Relaxed surfaces of LaIrSi3 (I4mm)

Miller indices refer to the conventional cell with roughly a = 4.3 Å, c = 9.8 Å. A slab's termination, or an adsorbate's site, needn't be the most stable one. Unless it was free, the lattice is the bulk crystal's, which may come from another functional.

A (110) slab (6 Ir, 6 La and 18 Si atoms), relaxed in RPBE:
30
Lattice="6.1144 0 0 0 9.942 0 0 0 24.8117" pbc="T T F"
Si 1.231 7.458 8.077
Si 4.884 7.458 8.077
Si 0 9.216 9.157
Ir 3.057 6.461 9.295
La 3.057 0.005 9.394
Si 3.057 4.11 9.533
La 0 4.841 9.455
Ir 0 1.57 9.618
Si 1.515 7.599 10.788
Si 4.599 7.599 10.788
Si 1.607 2.676 10.91
Si 4.507 2.676 10.91
La 0 0.089 12.277
Ir 0 6.55 12.335
Si 3.057 9.109 12.346
Ir 3.057 1.579 12.476
Si 0 4.138 12.466
La 3.057 5.06 12.535
Si 1.45 7.647 13.902
Si 4.664 7.647 13.902
Si 1.542 2.628 14.024
Si 4.573 2.628 14.024
Ir 3.057 6.541 15.193
Si 0 9.081 15.278
La 0 4.976 15.418
La 3.057 9.812 15.357
Ir 0 1.49 15.517
Si 3.057 4.245 15.655
Si 1.826 2.487 16.735
Si 4.288 2.487 16.735

A (110) slab with CH3 added as an adsorbate (1 C, 3 H, 6 Ir, 6 La and 18 Si atoms), relaxed in RPBE with the first 18 atoms held:
34
Lattice="6.1144 0 0 0 9.942 0 0 0 24.8117" pbc="T T F"
Si 1.231 7.458 6.827
Si 4.884 7.458 6.827
Si 0 9.216 7.907
Ir 3.057 6.461 8.045
La 3.057 0.005 8.144
La 0 4.841 8.205
Si 3.057 4.11 8.283
Ir 0 1.57 8.368
Si 1.515 7.599 9.538
Si 4.599 7.599 9.538
Si 1.607 2.676 9.66
Si 4.507 2.676 9.66
La 0 0.089 11.027
Ir 0 6.55 11.085
Si 3.057 9.109 11.096
Ir 3.057 1.579 11.226
Si 0 4.138 11.216
La 3.057 5.06 11.285
Si 4.644 2.644 12.684
Si 1.453 7.649 12.658
Si 4.657 7.65 12.653
Si 1.584 2.625 12.823
Ir 3.056 6.548 13.951
Si 6.104 9.106 14.027
La 3.046 9.836 14.094
La 0.021 4.991 14.157
Ir 6.054 1.51 14.273
Si 3.094 4.262 14.496
Si 1.773 2.521 15.472
Si 4.29 2.467 15.633
C 4.562 2.766 17.522
H 5.511 3.298 17.68
H 4.634 1.796 18.036
H 3.74 3.341 17.968

A (110) slab with CH3 added as an adsorbate (1 C, 3 H, 6 Ir, 6 La and 18 Si atoms), relaxed in RPBE with the first 18 atoms held:
34
Lattice="6.1144 0 0 0 9.942 0 0 0 24.8117" pbc="T T F"
Si 1.231 7.458 6.827
Si 4.884 7.458 6.827
Si 0 9.216 7.907
Ir 3.057 6.461 8.045
La 3.057 0.005 8.144
La 0 4.841 8.205
Si 3.057 4.11 8.283
Ir 0 1.57 8.368
Si 1.515 7.599 9.538
Si 4.599 7.599 9.538
Si 1.607 2.676 9.66
Si 4.507 2.676 9.66
La 0 0.089 11.027
Ir 0 6.55 11.085
Si 3.057 9.109 11.096
Ir 3.057 1.579 11.226
Si 0 4.138 11.216
La 3.057 5.06 11.285
Si 1.518 2.636 12.739
Si 1.489 7.639 12.651
Si 4.587 7.584 12.675
Si 4.596 2.634 12.752
Si 6.067 9.092 13.983
La 3.031 9.867 14.127
La 0.095 5.037 14.228
Ir 2.971 6.599 14.173
Ir 0.005 1.505 14.265
Si 3.131 4.257 14.324
Si 1.853 2.548 15.437
Si 4.308 2.517 15.485
C 2.078 6.72 16.159
H 1.611 7.693 16.379
H 1.342 5.951 16.485
H 2.914 6.571 16.862
